Relaxed crystal structures

FeCo2As (Fm-3m), relaxed in r2SCAN:
{"group": "Fm-3m", "cell": {"a": 5.769}, "sites": [["Co", "8c", 0.25, 0.25, 0.25], ["Fe", "4a", 0, 0, 0], ["As", "4b", 0.5, 0.5, 0.5]]}

VFe2Co (Fm-3m), relaxed in r2SCAN:
{"group": "Fm-3m", "cell": {"a": 5.781}, "sites": [["Fe", "8c", 0.25, 0.25, 0.25], ["V", "4a", 0, 0, 0], ["Co", "4b", 0.5, 0.5, 0.5]]}
